Relaxed surfaces of Hf2NiAl8 (P4/mmm)

Miller indices refer to the conventional cell with roughly a = 4.1 Å, c = 10.7 Å. A slab's termination, or an adsorbate's site, needn't be the most stable one. Unless it was free, the lattice is the bulk crystal's, which may come from another functional.

A (113) slab (40 Al, 10 Hf and 5 Ni atoms), relaxed in r2SCAN:
55
Lattice="5.7701 0 0 2.8851 13.7716 0 0 0 24.5626" pbc="T T F"
Al 1.439 0.07 7.383
Al 4.331 0.07 7.383
Al 2.885 2.579 7.476
Al 1.446 5.066 7.634
Al 4.324 5.066 7.634
Hf 5.77 2.548 7.785
Al 5.77 7.588 7.783
Al 4.315 10.074 7.849
Al 7.225 10.074 7.849
Ni 5.77 12.017 7.888
Hf 2.885 7.572 8.057
Al 4.323 12.043 9.689
Al 7.218 12.043 9.689
Al 5.77 0.719 9.866
Hf 2.885 0.779 9.944
Al 1.463 3.275 10.023
Al 4.307 3.275 10.023
Ni 2.885 10.132 10.057
Hf 5.77 5.735 10.237
Al 2.885 5.751 10.177
Al 4.365 8.242 10.289
Al 7.176 8.242 10.289
Al 4.328 10.258 11.978
Al 7.212 10.258 11.978
Hf 2.885 12.722 12.14
Al 5.77 12.707 12.101
Al 1.443 1.446 12.281
Al 4.328 1.446 12.281
Ni 5.77 8.332 12.281
Hf 2.885 3.942 12.423
Al 5.77 3.957 12.462
Al 1.442 6.406 12.584
Al 4.328 6.406 12.584
Al 4.365 8.422 14.274
Al 7.176 8.422 14.274
Hf 5.77 10.929 14.326
Al 2.885 10.913 14.385
Ni 2.885 6.532 14.506
Al 4.307 13.389 14.54
Al 7.233 13.389 14.54
Hf 5.77 2.114 14.619
Al 2.885 2.174 14.696
Al 1.447 4.621 14.873
Al 4.323 4.621 14.873
Hf 2.885 9.092 16.506
Ni 5.77 4.647 16.674
Al 1.455 6.59 16.714
Al 4.315 6.59 16.714
Hf 2.885 0.345 16.778
Al 5.77 9.076 16.78
Al 4.324 11.598 16.929
Al 7.216 11.598 16.929
Al 5.77 0.313 17.087
Al 1.446 2.822 17.18
Al 4.325 2.822 17.18

A (112) slab (80 Al, 20 Hf and 10 Ni atoms), relaxed in r2SCAN:
110
Lattice="11.5402 0 0 0 12.1672 0 0 0 27.7" pbc="T T F"
Ni 11.538 12.054 7.691
Al 1.466 10.222 7.98
Al 10.071 10.221 7.979
Al 4.388 10.152 8.102
Al 7.156 10.151 8.103
Al -0.001 7.812 8.302
Al 5.771 7.782 8.325
Al 1.442 5.343 8.61
Al 10.097 5.342 8.614
Al 4.317 5.357 8.617
Al 7.226 5.356 8.62
Hf 2.873 7.811 8.603
Hf 8.668 7.809 8.607
Al 2.903 2.929 8.9
Al 8.638 2.928 8.904
Hf 0 2.916 9.171
Hf 5.771 2.976 9.234
Al 1.505 0.51 9.283
Al 4.383 0.521 9.256
Al 7.161 0.522 9.259
Al 10.034 0.51 9.286
Ni 2.947 10.854 9.99
Ni 8.593 10.855 9.993
Al 1.416 8.998 10.612
Al 10.122 8.999 10.613
Al 4.36 8.96 10.655
Al 7.184 8.961 10.657
Al 2.884 6.501 11.021
Al 8.657 6.502 11.03
Hf 11.539 6.505 11.047
Hf 5.772 6.477 11.072
Al 1.449 4.044 11.287
Al 4.299 4.046 11.31
Al 7.242 4.046 11.315
Al 10.09 4.045 11.292
Al -0.001 1.538 11.591
Al 5.772 1.536 11.613
Hf 2.884 1.583 11.624
Hf 8.657 1.585 11.638
Al 1.463 11.3 11.88
Al 4.343 11.3 11.894
Al 7.203 11.3 11.901
Al 10.072 11.299 11.886
Ni 11.535 9.456 12.532
Ni 5.775 9.435 12.573
Al 1.426 7.588 13.24
Al 10.107 7.587 13.249
Al 4.343 7.578 13.257
Al 7.204 7.578 13.267
Hf 2.882 5.133 13.531
Hf 8.659 5.132 13.546
Al 5.769 5.146 13.585
Al 0.001 5.153 13.565
Al 1.44 2.663 13.837
Al 4.328 2.663 13.85
Al 10.098 2.663 13.85
Al 7.215 2.663 13.863
Al 2.886 0.18 14.115
Al 8.654 0.173 14.135
Hf 5.773 0.193 14.169
Hf 11.536 0.194 14.154
Al 1.451 9.916 14.433
Al 4.312 9.915 14.443
Al 7.229 9.906 14.46
Al 10.088 9.906 14.451
Ni 2.88 8.058 15.127
Ni 8.66 8.037 15.168
Al 1.452 6.194 15.799
Al 4.312 6.193 15.806
Al 7.192 6.194 15.82
Al 10.123 6.194 15.814
Hf 5.771 3.743 16.076
Hf 11.538 3.741 16.062
Al 2.884 3.79 16.087
Al 8.656 3.788 16.109
Al 1.413 1.28 16.385
Al 4.356 1.28 16.39
Al 7.206 1.282 16.413
Al 10.105 1.281 16.408
Hf 2.883 11.017 16.628
Al 5.771 10.993 16.679
Hf 8.657 10.988 16.653
Al 11.539 10.992 16.67
Al 1.471 8.533 17.043
Al 4.295 8.533 17.045
Al 7.239 8.495 17.088
Al 10.073 8.494 17.087
Ni 0.062 6.638 17.707
Ni 5.709 6.64 17.71
Al 1.495 4.804 18.441
Al 4.273 4.805 18.444
Al 7.151 4.816 18.417
Al 10.162 4.816 18.414
Hf 2.884 2.35 18.466
Hf 8.656 2.41 18.529
Al 0.017 2.399 18.796
Al 5.753 2.397 18.8
Hf 5.782 9.682 19.097
Hf 11.528 9.684 19.093
Al 1.43 12.137 19.08
Al 4.339 12.136 19.083
Al 7.213 12.15 19.089
Al 10.098 12.151 19.086
Al 2.884 9.711 19.375
Al 8.656 9.682 19.398
Al 1.499 7.343 19.597
Al 4.267 7.341 19.598
Al 7.189 7.271 19.72
Al 10.125 7.272 19.721
Ni 8.657 5.439 20.009

A (001) slab (16 Al, 4 Hf and 2 Ni atoms), relaxed in r2SCAN with the first 8 atoms held:
22
Lattice="5.7701 0 0 0 5.7701 0 0 0 23.7372" pbc="T T F"
Al 1.443 1.443 10.138
Al 4.328 1.443 10.138
Al 1.443 4.328 10.138
Al 4.328 4.328 10.138
Al 2.885 0 12.112
Al 0 2.885 12.112
Hf 0 0 12.187
Hf 2.885 2.885 12.187
Al 1.863 1.022 7.593
Al 4.748 1.863 7.593
Al 1.022 3.907 7.593
Al 3.907 4.748 7.593
Ni 0 0 8.803
Ni 2.885 2.885 8.803
Al 1.441 1.444 14.202
Al 4.326 1.441 14.202
Al 1.444 4.329 14.202
Al 4.329 4.326 14.202
Hf 0 0 16.105
Hf 2.885 2.885 16.105
Al 2.885 0 16.32
Al 0 2.885 16.32

A (100) slab (24 Al, 6 Hf and 3 Ni atoms), relaxed in r2SCAN with the first 11 atoms held:
33
Lattice="4.0801 0 0 0 10.7119 0 0 0 25.2002" pbc="T T F"
Ni 0 0 11.58
Al 2.04 1.319 11.58
Hf 0 3.368 11.58
Al 2.04 5.356 11.58
Hf 0 7.344 11.58
Al 2.04 9.393 11.58
Al 0 1.319 13.62
Al 2.04 3.294 13.62
Al 0 5.356 13.62
Al 2.04 7.418 13.62
Al 0 9.393 13.62
Al 2.04 1.335 7.335
Al 2.04 9.377 7.335
Al 2.04 5.356 7.427
Ni 0 0 7.551
Hf 0 3.317 7.597
Hf 0 7.395 7.597
Al 0 1.316 9.51
Al 2.04 3.306 9.521
Al 0 5.356 9.511
Al 2.04 7.406 9.521
Al 0 9.396 9.51
Hf 0 3.343 15.625
Hf 0 7.369 15.625
Ni 0 0 15.671
Al 2.04 1.333 15.733
Al 2.04 5.356 15.744
Al 2.04 9.379 15.733
Al 0 5.356 17.738
Al 0 1.354 17.806
Al 2.04 3.257 17.766
Al 2.04 7.455 17.766
Al 0 9.358 17.806
